Relaxed structures from a DFT study of Si on Al's site in InAl7N8 (Cm)

They can include metastable forms and reference structures, such as a clean host or a free molecule. Learned potentials proposed many of the starting structures, and made any amorphous part.

A periodic cell (Al27In4N32Si, charge +1), relaxed in r2SCAN:
64
Lattice="-5.0701 6.3149 5.4776 5.0701 6.3149 -5.4776 -5.1002 6.3149 -5.4806" pbc="T T T"
Al -0.048 11.02 -8.213
N -0.74 9.47 -7.442
Al -2.618 9.467 -7.288
Si -2.518 12.632 -7.298
N -0.715 12.63 -7.304
Al -2.617 15.794 -7.288
N -2.964 12.63 -5.579
N -2.964 6.315 -5.472
N 1.913 6.315 -5.453
N -3.17 9.47 -5.45
In -0.003 9.471 -5.487
N 2.109 9.459 -5.462
N -3.17 15.791 -5.451
Al -0.042 6.315 -5.442
Al -5.124 9.471 -5.445
Al -0.044 12.63 -5.428
Al -5.124 15.79 -5.444
N -0.66 7.785 -4.454
Al -2.547 7.889 -4.515
Al 2.545 7.875 -4.534
N -5.757 7.999 -4.474
N -5.754 10.942 -4.472
Al -2.548 11.039 -4.537
N -0.68 11.162 -4.473
Al -2.548 14.222 -4.538
N -5.754 14.319 -4.471
N -5.757 17.262 -4.473
N -3.209 4.727 -2.703
Al -0.028 4.767 -2.71
N 1.938 4.852 -2.651
N 1.937 7.781 -2.652
Al -5.119 7.925 -2.736
N -3.209 7.904 -2.703
Al -0.029 7.864 -2.711
Al -5.108 11.039 -2.727
N -3.189 11.04 -2.732
Al -0.025 11.067 -2.727
Al -5.108 14.222 -2.726
N -3.189 14.22 -2.733
N -0.729 6.316 -1.954
N -5.81 9.476 -1.965
N -0.72 12.63 -1.966
Al -2.507 3.155 -1.828
N -0.576 3.167 -1.82
Al -2.608 6.316 -1.823
Al -2.507 9.476 -1.827
N -0.575 9.464 -1.82
Al -7.587 12.63 -1.831
N -5.668 12.63 -1.817
Al -2.607 12.63 -1.833
N -3.172 6.316 0.02
In -0.002 6.316 -0.003
In -5.073 9.475 -0.01
N -2.961 9.488 0.017
In -10.143 12.63 -0.019
Al -2.524 11.071 0.945
Al -2.537 4.731 0.953
N -5.749 7.784 1.004
Al -2.537 7.9 0.953
Al -7.617 11.056 0.963
N -5.73 11.16 1.025
N -3.178 4.741 2.76
Al -5.095 7.879 2.75
N -3.178 7.891 2.76

A periodic cell (Al27In4N32Si, charge -1), relaxed in r2SCAN:
64
Lattice="-5.0701 6.3149 5.4776 5.0701 6.3149 -5.4776 -5.1002 6.3149 -5.4806" pbc="T T T"
Al -0.026 10.993 -8.27
N -0.608 12.63 -7.539
N -0.747 9.478 -7.44
Si -2.394 12.63 -7.379
Al -2.625 9.478 -7.286
Al -2.625 15.781 -7.286
N -2.283 12.63 -5.679
In -5.092 6.315 -5.476
N -2.982 6.315 -5.455
N 1.903 6.315 -5.457
In -0.042 9.459 -5.479
N 2.053 9.451 -5.473
Al -0.049 6.315 -5.431
N -3.181 9.479 -5.446
In -5.005 12.629 -5.363
Al -0.287 12.629 -5.44
N -3.182 15.78 -5.446
Al 2.537 7.89 -4.55
Al -2.575 11.099 -4.567
Al -2.575 14.161 -4.567
Al -2.547 7.896 -4.511
N -5.766 8.029 -4.517
N -5.766 17.23 -4.517
N -0.664 7.77 -4.432
N -5.919 10.903 -4.427
N -0.67 11.089 -4.396
N -5.919 14.356 -4.427
Al -5.096 7.951 -2.792
Al -5.139 11.052 -2.757
Al -5.139 14.207 -2.757
N -3.203 4.709 -2.715
Al -0.049 4.802 -2.664
N 1.942 4.857 -2.673
Al -0.049 7.828 -2.663
N 1.942 7.773 -2.674
N -3.203 7.921 -2.715
N -3.205 11.034 -2.724
Al -0.043 11.049 -2.683
N -3.205 14.226 -2.724
N -5.817 9.466 -1.962
N -0.795 6.315 -1.9
N -0.743 12.63 -1.943
Al -2.523 3.154 -1.822
N -0.594 3.188 -1.799
Al -2.66 6.315 -1.785
N -0.594 9.442 -1.799
Al -2.523 9.476 -1.822
Al -7.611 12.63 -1.815
N -5.692 12.63 -1.796
Al -2.632 12.63 -1.842
Al -0.055 3.226 0.044
N -3.312 6.315 0.022
Al -0.055 9.403 0.044
In -5.113 9.485 -0.001
N -3.018 9.494 0.005
Al -2.534 11.055 0.928
Al -2.646 4.748 0.951
Al -2.646 7.882 0.951
Al -7.617 11.049 0.967
N -5.734 11.175 1.046
N -5.741 7.855 1.081
N -3.211 4.739 2.804
Al -5.113 7.896 2.794
N -3.211 7.891 2.804

A periodic cell (Al27In4N32Si, charge +1), relaxed in r2SCAN:
64
Lattice="-5.0701 6.3149 5.4776 5.0701 6.3149 -5.4776 -5.1002 6.3149 -5.4806" pbc="T T T"
Al -0.028 11.031 -8.2
N -0.726 9.468 -7.437
Al -2.605 9.454 -7.313
Al -2.507 12.628 -7.306
N -0.576 12.637 -7.297
Al -2.612 15.788 -7.307
In 0.008 9.481 -5.49
N 2.113 9.47 -5.459
In -5.08 12.631 -5.488
N -2.965 12.611 -5.473
N -3.156 15.806 -5.453
Al -0.034 6.311 -5.441
N 1.906 6.32 -5.439
N -2.957 6.409 -5.411
N -3.115 9.369 -5.392
Al -5.129 9.457 -5.431
Al -0.026 12.635 -5.439
Al -5.111 15.787 -5.443
N -0.762 7.799 -4.465
Si -2.529 7.89 -4.524
Al 2.539 7.892 -4.516
N -5.758 7.996 -4.469
N -5.738 10.936 -4.469
Al -2.525 11.054 -4.501
N -0.653 11.16 -4.461
Al -2.543 14.206 -4.521
N -5.744 14.319 -4.467
N -5.748 17.254 -4.467
N -3.144 7.905 -2.832
N -3.182 4.715 -2.71
N 1.908 4.74 -2.697
Al -0.008 4.75 -2.717
Al -5.106 7.908 -2.739
Al -0.024 7.881 -2.711
N 1.886 7.876 -2.717
Al -5.099 11.036 -2.72
N -3.183 11.036 -2.711
Al -0.003 11.073 -2.717
Al -5.091 14.225 -2.726
N -3.178 14.226 -2.709
N -0.713 6.316 -1.967
N -5.788 9.465 -1.968
N -0.711 12.63 -1.955
Al -2.493 3.153 -1.819
N -0.563 3.157 -1.801
Al -2.592 6.297 -1.833
Al -2.485 9.491 -1.836
N -0.574 9.475 -1.818
N -5.663 12.633 -1.805
Al -2.604 12.634 -1.821
Al -7.573 12.65 -1.826
N -3.142 6.323 0.013
In -5.073 9.472 -0.005
N -2.958 9.464 -0.012
In -10.164 12.626 -0.005
Al -2.522 4.743 0.96
N -5.736 7.784 1.014
Al -2.523 7.896 0.951
Al -2.532 11.042 0.957
Al -7.607 11.054 0.974
N -5.735 11.169 1.016
N -3.156 4.771 2.786
Al -5.085 7.876 2.755
N -3.167 7.874 2.765

A periodic cell (Al27In4N32Si, charge -1), relaxed in r2SCAN:
64
Lattice="-5.0701 6.3149 5.4776 5.0701 6.3149 -5.4776 -5.1002 6.3149 -5.4806" pbc="T T T"
Al -0.024 11.014 -8.167
N -0.771 9.464 -7.409
Al -2.673 9.48 -7.316
Al -2.482 12.618 -7.258
N -0.577 12.608 -7.28
In 5.005 6.357 -5.457
N -3.405 9.495 -5.495
N 2.076 9.535 -5.503
N -2.991 6.482 -5.403
In -0.2 9.311 -5.372
N -2.984 12.609 -5.439
Al -0.031 12.61 -5.44
Al -5.089 15.789 -5.437
N -3.148 15.848 -5.414
Si -2.632 8.101 -4.561
Al 2.264 7.854 -4.508
N -5.925 8.003 -4.462
Al -2.562 11.016 -4.532
N -0.671 11.154 -4.465
Al -2.55 14.22 -4.525
N -5.728 14.313 -4.461
N 0.363 7.62 -4.414
N -5.811 10.972 -4.447
N -5.7 17.238 -4.444
Al -5.213 7.915 -2.752
N -3.265 7.922 -2.808
N -3.183 11.011 -2.751
N -3.191 4.742 -2.72
Al -0.033 4.783 -2.748
N 1.896 4.765 -2.731
Al 0.129 7.862 -2.659
Al -5.098 11.045 -2.736
Al 0.005 11.06 -2.725
Al -5.1 14.228 -2.703
N -3.187 14.217 -2.716
N 2.035 7.896 -2.49
N -0.742 6.342 -1.965
N -0.663 12.632 -1.985
N -0.628 3.171 -1.869
Al -2.632 6.336 -1.852
N -5.763 9.506 -1.942
Al -2.486 9.46 -1.869
Al -2.544 12.594 -1.885
Al -2.546 3.173 -1.821
Al -7.636 9.512 -1.771
N -0.56 9.46 -1.816
N -5.654 12.631 -1.8
Al -7.576 12.675 -1.797
N -2.979 12.439 -0.098
Al -0.236 3.159 0.025
N -3.162 6.341 0.012
In 0.008 6.295 -0.009
N -2.933 9.421 -0.019
In -5.042 9.46 0.004
Al -4.91 12.533 -0.007
Al -2.584 4.742 0.948
Al -2.509 7.878 0.947
Al -2.467 10.993 0.931
N -5.744 7.776 0.996
Al -7.612 11.126 0.971
N -5.737 11.167 0.979
Al -5.092 7.888 2.737
N -3.174 7.888 2.748
N -3.158 4.78 2.807

A periodic cell (Al27In4N32Si, charge +1), relaxed in r2SCAN:
64
Lattice="-5.0701 6.3149 5.4776 5.0701 6.3149 -5.4776 -5.1002 6.3149 -5.4806" pbc="T T T"
Al -0.028 11.038 -8.22
N -0.736 9.494 -7.436
N -0.574 12.738 -7.355
Al -2.627 9.477 -7.304
Al -2.538 12.645 -7.314
Al -2.63 15.774 -7.31
N -2.984 6.315 -5.469
In 0.006 9.466 -5.483
N 2.128 9.46 -5.462
In -5.086 12.63 -5.487
N -2.965 12.631 -5.483
N -3.159 15.79 -5.462
Al -0.037 6.319 -5.432
N 1.924 6.323 -5.444
Al -5.114 9.481 -5.432
N -3.174 9.474 -5.447
Al -5.122 15.785 -5.447
N -0.694 7.787 -4.457
Al -2.565 7.894 -4.541
Al 2.527 7.89 -4.507
N -5.755 10.939 -4.461
Al -2.542 11.056 -4.529
N -0.661 11.172 -4.484
Al -2.553 14.21 -4.522
N -5.751 14.318 -4.466
N -5.758 17.257 -4.472
N -5.721 7.991 -4.373
N -3.193 4.718 -2.71
Al -0.026 4.757 -2.716
N 1.897 4.764 -2.709
Si -5.102 7.912 -2.734
N -3.304 7.912 -2.715
Al -0.027 7.879 -2.722
N 1.884 7.88 -2.713
Al -5.093 11.032 -2.731
N -3.187 11.035 -2.717
Al -0.018 11.07 -2.731
Al -5.108 14.229 -2.72
N -3.193 14.228 -2.714
N -0.743 6.325 -1.963
N -5.76 9.377 -2.002
N -0.721 12.634 -1.962
Al -2.502 3.152 -1.823
N -0.578 3.153 -1.797
Al -2.624 6.301 -1.817
Al -2.513 9.49 -1.819
N -0.598 9.471 -1.824
Al -7.587 12.629 -1.825
N -5.664 12.613 -1.809
Al -2.612 12.636 -1.826
Al -5.096 6.338 0.047
N -3.156 6.316 0.028
In -5.072 9.476 0.002
N -2.965 9.472 0.006
Al -2.533 4.734 0.958
N -5.743 7.793 1.015
Al -2.529 7.896 0.959
Al -7.623 11.052 0.954
Al -2.537 11.051 0.957
N -5.743 11.16 1.012
N -3.162 4.744 2.772
Al -5.084 7.88 2.757
N -3.168 7.876 2.768
In -5.06 6.307 5.465

A periodic cell (Al27In4N32Si, charge -1), relaxed in r2SCAN:
64
Lattice="-5.0701 6.3149 5.4776 5.0701 6.3149 -5.4776 -5.1002 6.3149 -5.4806" pbc="T T T"
Al -0.027 11.066 -8.27
N -0.719 9.498 -7.492
Al -2.607 9.471 -7.324
Al -2.546 12.642 -7.298
N -0.585 12.729 -7.313
Al -2.634 15.76 -7.303
N 1.821 6.321 -5.451
In -4.949 6.537 -5.536
In -0.05 9.444 -5.509
N -3.108 9.52 -5.471
N 2.058 9.451 -5.487
In -5.088 12.596 -5.48
N -2.968 12.631 -5.469
N -3.156 15.758 -5.455
Al -5.077 9.304 -5.429
Al -2.659 7.825 -4.639
Al 2.405 7.877 -4.486
N -5.738 10.871 -4.507
Al -2.518 11.058 -4.53
N -0.64 11.16 -4.497
Al -2.524 14.194 -4.513
N -5.726 14.334 -4.509
N -5.712 17.362 -4.542
N -0.737 7.816 -4.43
N -5.964 8.086 -4.191
Al -5.087 10.999 -2.772
Al -5.08 14.234 -2.768
N -3.194 4.711 -2.729
Al 0.009 4.726 -2.676
N 1.933 4.764 -2.713
Si -5.166 7.924 -2.698
N -3.346 7.902 -2.719
Al -0.067 7.867 -2.715
N 1.817 7.861 -2.66
N -3.197 11.005 -2.738
Al -0.035 11.053 -2.733
N -3.182 14.23 -2.725
N -0.755 6.301 -1.954
N -0.806 12.559 -1.996
N -5.758 9.403 -1.92
Al -7.534 12.595 -1.89
N -5.611 12.61 -1.938
Al -2.506 3.144 -1.821
N -0.596 3.148 -1.787
Al -2.636 6.293 -1.839
Al -2.521 9.478 -1.841
N -0.612 9.459 -1.831
Al -2.659 12.614 -1.808
N -7.565 12.48 -0.063
N -3.137 6.306 0.019
In -5.01 9.436 0.049
N -2.916 9.481 -0.001
Al -0.022 9.517 0.013
Al -5.365 12.591 0.03
Al -5.077 6.327 0.067
Al -2.52 4.685 0.932
Al -2.498 7.898 0.941
Al -2.515 11.108 0.919
Al -7.541 10.974 0.96
N -5.713 7.767 1.055
N -5.667 11.058 1.086
N -3.164 4.715 2.739
N -3.136 7.863 2.736
Al -5.076 7.828 2.85

A periodic cell (Al55In8N64Si, charge +1), relaxed in r2SCAN:
128
Lattice="-10.1702 -6.3149 -0.003 10.1702 -6.3149 0.003 0.0301 -6.3149 10.9582" pbc="T T T"
N -2.947 -9.484 0.013
Al -0.021 -9.462 0.043
N 1.918 -9.474 0.03
N -8.062 -6.314 0.004
Al -5.115 -6.313 0.037
N -3.162 -6.315 0.031
In 0.005 -6.316 0
N 2.115 -6.318 0.009
Al 5.062 -6.312 0.037
N 7.024 -6.31 0.033
In -5.084 -3.163 -0.003
N -2.973 -3.161 0.008
Al -0.024 -3.161 0.035
N 1.927 -3.155 0.029
Al 2.533 -11.052 0.937
Al -7.619 -7.895 0.95
Al -2.554 -11.055 0.969
N -0.662 -8.012 1.022
Al -2.541 -7.893 0.956
Al 2.553 -7.889 0.954
Al 7.626 -7.899 0.956
N -5.741 -7.783 1.013
N 4.429 -7.781 1.015
N -5.769 -4.849 1.026
N 4.425 -4.847 1.014
Al -2.538 -4.736 0.957
Al 2.545 -4.737 0.955
N -0.661 -4.624 1.018
N -0.666 -1.689 1.012
N -0.626 -10.952 1.111
Al 0 -7.913 2.748
Al -0.001 -1.597 2.735
N -3.19 -11.065 2.762
Si -0.01 -11.032 2.751
N 1.788 -11.033 2.762
N -8.27 -7.906 2.76
Al -5.096 -7.873 2.756
N -3.167 -7.883 2.771
N 1.904 -7.915 2.764
Al 5.073 -7.875 2.757
N 6.996 -7.872 2.769
Al -5.088 -4.752 2.755
N -3.177 -4.753 2.767
Al 5.061 -4.752 2.757
Al -0.008 -4.716 2.758
N 1.907 -4.718 2.767
N -0.666 -9.569 3.488
N -5.814 -6.303 3.516
N 4.375 -6.316 3.527
N -0.706 -3.138 3.526
Al -2.519 -12.617 3.643
N -0.552 -12.525 3.604
Al -2.612 -9.486 3.649
Al 2.476 -12.644 3.662
Al -7.578 -9.473 3.654
N -5.656 -9.468 3.662
Al 2.584 -9.455 3.664
N 4.496 -9.478 3.66
Al 7.574 -9.47 3.659
Al -2.493 -6.314 3.657
N -0.571 -6.332 3.665
Al 2.487 -6.312 3.658
In -5.06 -12.631 5.477
N -2.939 -12.628 5.473
Al -0.003 -12.612 5.53
N 1.935 -12.626 5.502
In 5.1 -12.625 5.477
In -10.144 -9.474 5.478
N -8.036 -9.47 5.483
Al -5.092 -9.47 5.513
N -3.128 -9.472 5.496
In 0.019 -9.471 5.492
N 2.125 -9.472 5.483
Al 5.073 -9.473 5.519
N 7.023 -9.472 5.504
N -2.96 -6.313 5.482
Al -0.006 -6.314 5.518
N 1.943 -6.314 5.508
Al -2.525 -14.209 6.43
Al 2.565 -14.212 6.438
Al -2.525 -11.053 6.438
Al 7.642 -11.051 6.436
Al -7.6 -11.048 6.431
Al 2.562 -11.047 6.441
Al -2.53 -7.887 6.434
Al 2.564 -7.891 6.438
N -0.643 -14.088 6.48
N -0.646 -11.159 6.497
N -5.72 -10.937 6.491
N 4.436 -10.936 6.496
N -5.727 -8.004 6.491
N 4.441 -8.006 6.495
N -0.649 -7.781 6.489
N -0.648 -4.849 6.493
N -3.159 -14.23 8.241
Al 0.006 -14.189 8.235
N 1.92 -14.191 8.242
Al 5.091 -14.226 8.238
N -8.249 -11.069 8.238
Al 0.007 -11.069 8.243
N 1.922 -11.069 8.244
Al -5.078 -11.032 8.236
N -3.162 -11.034 8.241
Al 5.091 -11.031 8.238
N 7.006 -11.032 8.244
N -3.162 -7.91 8.242
Al 0.005 -7.879 8.238
N 1.92 -7.875 8.243
Al 5.094 -7.912 8.238
Al 0.009 -4.754 8.232
N -0.698 -12.632 9.005
N -5.782 -9.472 9.002
N 4.392 -9.471 9.007
N -0.696 -6.31 9.007
Al -2.478 -15.792 9.131
Al 2.501 -15.788 9.127
Al -7.562 -12.629 9.125
N -5.643 -12.629 9.144
Al -2.588 -12.631 9.132
Al 2.608 -12.63 9.135
N 4.531 -12.629 9.146
Al 7.582 -12.627 9.131
Al -2.482 -9.472 9.133
N -0.561 -9.473 9.146
Al 2.502 -9.472 9.134
N -0.554 -15.795 9.156
In -5.041 -15.789 10.954
In 0.032 -6.325 10.951

A periodic cell (Al27In4N32Si, charge +1), relaxed in HSE06:
64
Lattice="-5.0701 6.3149 5.4776 5.0701 6.3149 -5.4776 -5.1002 6.3149 -5.4806" pbc="T T T"
Al -0.029 11.037 -8.22
N -0.732 9.494 -7.428
N -0.575 12.738 -7.356
Al -2.627 9.477 -7.304
Al -2.539 12.644 -7.314
Al -2.63 15.774 -7.31
N -2.991 6.315 -5.469
In 0.007 9.466 -5.481
N 2.121 9.46 -5.462
In -5.086 12.63 -5.486
N -2.972 12.631 -5.483
N -3.159 15.789 -5.462
Al -0.038 6.319 -5.432
N 1.924 6.323 -5.444
Al -5.115 9.481 -5.432
N -3.173 9.474 -5.446
Al -5.123 15.785 -5.447
N -0.691 7.791 -4.46
Al -2.564 7.894 -4.542
Al 2.528 7.89 -4.508
N -5.752 10.944 -4.465
Al -2.542 11.056 -4.53
N -0.658 11.168 -4.488
Al -2.552 14.21 -4.523
N -5.748 14.314 -4.469
N -5.756 17.262 -4.476
N -5.719 7.987 -4.376
N -3.192 4.718 -2.711
Al -0.027 4.758 -2.716
N 1.897 4.763 -2.709
Si -5.103 7.913 -2.735
N -3.303 7.912 -2.715
Al -0.028 7.879 -2.723
N 1.885 7.88 -2.713
Al -5.094 11.031 -2.732
N -3.186 11.035 -2.718
Al -0.019 11.07 -2.731
Al -5.109 14.23 -2.72
N -3.192 14.228 -2.715
N -0.74 6.325 -1.955
N -5.757 9.377 -1.994
N -0.718 12.634 -1.954
Al -2.503 3.152 -1.823
N -0.579 3.153 -1.797
Al -2.624 6.301 -1.817
Al -2.514 9.49 -1.818
N -0.599 9.471 -1.824
Al -7.588 12.629 -1.824
N -5.665 12.613 -1.81
Al -2.613 12.636 -1.826
Al -5.097 6.338 0.046
N -3.156 6.316 0.028
In -5.072 9.476 0.004
N -2.972 9.472 0.006
Al -2.533 4.734 0.957
N -5.741 7.797 1.012
Al -2.528 7.897 0.959
Al -7.622 11.052 0.953
Al -2.537 11.051 0.956
N -5.74 11.156 1.009
N -3.161 4.744 2.772
Al -5.085 7.88 2.757
N -3.167 7.876 2.767
In -5.06 6.307 5.466

A periodic cell (Al27In4N32Si, net moment 1 μB), relaxed in HSE06:
64
Lattice="-5.0701 6.3149 5.4776 5.0701 6.3149 -5.4776 -5.1002 6.3149 -5.4806" pbc="T T T"
Al -0.027 11.021 -8.223
N -0.737 9.48 -7.435
N -0.568 12.725 -7.362
Al -2.627 9.465 -7.311
Al -2.533 12.633 -7.321
Al -2.635 15.762 -7.317
N 2.138 9.449 -5.468
N -3.175 9.462 -5.454
In 0.014 9.459 -5.485
In -5.079 12.62 -5.494
N -2.957 12.621 -5.492
N -3.16 15.776 -5.468
Al -0.042 6.306 -5.442
N 1.923 6.311 -5.449
Al -5.119 9.47 -5.437
Al -0.029 12.641 -5.436
Al -2.562 7.882 -4.55
N -0.69 7.779 -4.465
Al 2.53 7.879 -4.513
N -5.75 10.933 -4.467
Al -2.539 11.045 -4.537
N -0.658 11.159 -4.487
Al -2.545 14.197 -4.529
N -5.746 14.303 -4.471
N -5.75 17.249 -4.478
N -5.715 7.98 -4.368
N -3.189 4.704 -2.719
Al -0.024 4.746 -2.721
N 1.901 4.754 -2.716
Si -5.103 7.903 -2.73
N -3.305 7.901 -2.721
Al -0.032 7.868 -2.729
N 1.882 7.865 -2.72
Al -5.093 11.021 -2.736
N -3.184 11.023 -2.724
Al -0.02 11.059 -2.734
Al -5.106 14.219 -2.725
N -3.188 14.218 -2.721
N -0.743 6.313 -1.962
N -5.765 9.365 -2.005
N -0.722 12.622 -1.959
Al -2.499 3.139 -1.827
N -0.575 3.143 -1.804
Al -2.624 6.289 -1.823
Al -2.513 9.479 -1.824
N -0.597 9.459 -1.829
Al -7.586 12.617 -1.831
N -5.664 12.603 -1.817
Al -2.612 12.625 -1.831
N -3.156 6.304 0.021
In -5.061 9.465 -0.004
N -2.954 9.46 -0.001
Al -0.026 9.457 0.027
N -8.052 12.618 -0.001
Al -7.617 11.042 0.945
Al -2.53 11.039 0.95
Al -2.529 4.723 0.951
N -5.735 7.786 1.01
Al -2.524 7.885 0.952
N -5.739 11.146 1.008
N -3.162 4.734 2.764
Al -5.084 7.867 2.755
N -3.166 7.863 2.76
In -5.055 6.301 5.461

A periodic cell (Al27In4N32Si, charge -1), relaxed in HSE06:
64
Lattice="-5.0701 6.3149 5.4776 5.0701 6.3149 -5.4776 -5.1002 6.3149 -5.4806" pbc="T T T"
Al -0.027 11.065 -8.273
N -0.718 9.499 -7.488
Al -2.607 9.471 -7.323
Al -2.542 12.641 -7.298
N -0.58 12.73 -7.315
Al -2.63 15.759 -7.306
N 1.82 6.318 -5.45
In -4.956 6.522 -5.529
In -0.046 9.448 -5.51
N 2.057 9.447 -5.488
N -3.105 9.524 -5.471
In -5.087 12.6 -5.479
N -2.972 12.631 -5.469
N -3.154 15.759 -5.458
Al -0.307 6.275 -5.446
Al -5.073 9.309 -5.426
Al -2.655 7.829 -4.641
Al 2.409 7.874 -4.487
N -5.735 10.881 -4.506
Al -2.518 11.059 -4.53
N -0.639 11.159 -4.497
Al -2.526 14.195 -4.514
N -5.723 14.334 -4.511
N -5.714 17.365 -4.544
N -0.729 7.822 -4.432
N -5.96 8.077 -4.195
Al -5.087 10.998 -2.77
Al -5.082 14.234 -2.767
N -3.194 4.711 -2.726
Al 0.005 4.727 -2.673
N 1.932 4.765 -2.712
Si -5.167 7.923 -2.7
N -3.35 7.9 -2.722
Al -0.066 7.867 -2.714
N 1.819 7.859 -2.66
N -3.196 11.003 -2.736
Al -0.037 11.058 -2.73
N -3.182 14.23 -2.725
N -0.802 12.563 -1.982
N -0.752 6.303 -1.948
N -5.751 9.398 -1.914
Al -7.537 12.595 -1.892
N -5.614 12.611 -1.938
Al -2.505 3.144 -1.821
N -0.595 3.144 -1.787
Al -2.636 6.294 -1.839
Al -2.521 9.475 -1.844
N -0.611 9.461 -1.831
Al -2.661 12.614 -1.807
N -7.571 12.485 -0.066
N -3.136 6.304 0.02
In -5.008 9.433 0.047
N -2.918 9.48 -0.004
Al -0.02 9.519 0.014
Al -5.076 6.325 0.066
Al -2.518 4.682 0.931
Al -2.497 7.897 0.939
Al -2.519 11.107 0.919
N -5.713 7.768 1.048
Al -7.548 10.981 0.959
N -5.671 11.056 1.088
N -3.164 4.712 2.737
N -3.139 7.865 2.733
Al -5.078 7.827 2.844

A periodic cell (Al27In4N32Si, charge +1), relaxed in DD-RSH-CAM:
64
Lattice="-5.0701 6.3149 5.4776 5.0701 6.3149 -5.4776 -5.1002 6.3149 -5.4806" pbc="T T T"
Al -0.025 11.029 -8.224
N -0.73 9.491 -7.429
N -0.57 12.736 -7.359
Al -2.624 9.478 -7.304
Al -2.537 12.648 -7.314
Al -2.637 15.772 -7.312
N -2.991 6.316 -5.47
In 0.005 9.47 -5.477
N 2.121 9.46 -5.459
N -2.973 12.633 -5.485
N -3.159 15.787 -5.462
Al -0.04 6.316 -5.433
N 1.925 6.323 -5.442
Al -5.114 9.484 -5.428
N -3.172 9.475 -5.446
Al -5.126 15.783 -5.448
N -0.69 7.789 -4.463
Al -2.562 7.893 -4.546
Al 2.53 7.892 -4.505
N -5.754 10.944 -4.466
Al -2.541 11.06 -4.53
N -0.66 11.172 -4.483
Al -2.549 14.207 -4.521
N -5.751 14.316 -4.47
N -5.755 17.258 -4.474
N -5.713 7.991 -4.362
N -3.19 4.718 -2.714
Al -0.026 4.756 -2.721
N 1.9 4.764 -2.708
Si -5.104 7.918 -2.722
N -3.308 7.911 -2.718
Al -0.033 7.878 -2.726
N 1.881 7.879 -2.715
Al -5.092 11.034 -2.739
N -3.186 11.037 -2.717
Al -0.022 11.072 -2.727
Al -5.107 14.231 -2.725
N -3.19 14.228 -2.713
N -0.74 6.323 -1.963
N -5.759 9.381 -1.998
N -0.717 12.635 -1.949
Al -2.502 3.151 -1.82
N -0.579 3.153 -1.795
Al -2.623 6.3 -1.818
Al -2.519 9.493 -1.815
N -0.605 9.469 -1.826
Al -7.589 12.629 -1.825
N -5.667 12.613 -1.812
Al -2.61 12.637 -1.825
N -3.156 6.317 0.026
In 0.009 6.318 -0.011
In -5.072 9.466 0.004
N -2.972 9.474 0.008
In -10.161 12.622 -0.009
Al -5.097 6.339 0.052
Al -7.619 11.053 0.949
Al -2.532 4.734 0.956
N -5.74 7.793 1.018
Al -2.528 7.899 0.959
Al -2.534 11.05 0.957
N -5.739 11.152 1.005
N -3.162 4.743 2.769
Al -5.085 7.878 2.76
N -3.167 7.879 2.768

A periodic cell (Al27In4N32Si, charge -1), relaxed in DD-RSH-CAM:
64
Lattice="-5.0701 6.3149 5.4776 5.0701 6.3149 -5.4776 -5.1002 6.3149 -5.4806" pbc="T T T"
Al -0.026 11.061 -8.273
N -0.716 9.497 -7.487
Al -2.605 9.473 -7.324
Al -2.544 12.641 -7.297
N -0.583 12.731 -7.317
Al -2.63 15.759 -7.306
In -4.965 6.512 -5.525
In -0.047 9.45 -5.507
N 2.06 9.447 -5.487
N -3.101 9.525 -5.471
In -5.09 12.599 -5.48
N -2.972 12.632 -5.469
N -3.152 15.76 -5.458
Al -0.31 6.277 -5.444
N 1.83 6.318 -5.45
Al -5.073 9.312 -5.427
Al -2.651 7.831 -4.64
Al 2.415 7.876 -4.485
N -5.735 10.879 -4.504
Al -2.516 11.062 -4.531
N -0.639 11.162 -4.496
Al -2.524 14.194 -4.514
N -5.724 14.333 -4.509
N -5.717 17.356 -4.539
N -0.728 7.82 -4.432
N -5.954 8.071 -4.197
Al -5.086 10.998 -2.77
Al -5.083 14.234 -2.767
N -3.193 4.711 -2.727
Al 0.001 4.729 -2.678
N 1.929 4.765 -2.711
Si -5.168 7.923 -2.701
N -3.352 7.901 -2.72
Al -0.067 7.868 -2.716
N 1.819 7.86 -2.661
N -3.196 11.005 -2.737
Al -0.038 11.059 -2.731
N -3.183 14.229 -2.726
N -0.753 6.305 -1.951
N -0.799 12.565 -1.983
N -5.751 9.396 -1.919
Al -7.536 12.595 -1.89
N -5.617 12.61 -1.937
Al -2.505 3.143 -1.82
N -0.596 3.145 -1.789
Al -2.636 6.294 -1.839
Al -2.522 9.477 -1.841
N -0.613 9.461 -1.832
Al -2.657 12.615 -1.809
N -7.578 12.489 -0.065
N -3.135 6.304 0.02
In -5.013 9.434 0.045
N -2.921 9.479 -0.003
Al -0.022 9.515 0.015
Al -5.077 6.326 0.068
Al -2.516 4.68 0.932
Al -2.495 7.899 0.939
Al -2.52 11.103 0.921
N -5.714 7.767 1.049
Al -7.547 10.984 0.957
N -5.674 11.059 1.086
N -3.164 4.712 2.738
N -3.137 7.866 2.732
Al -5.078 7.828 2.843
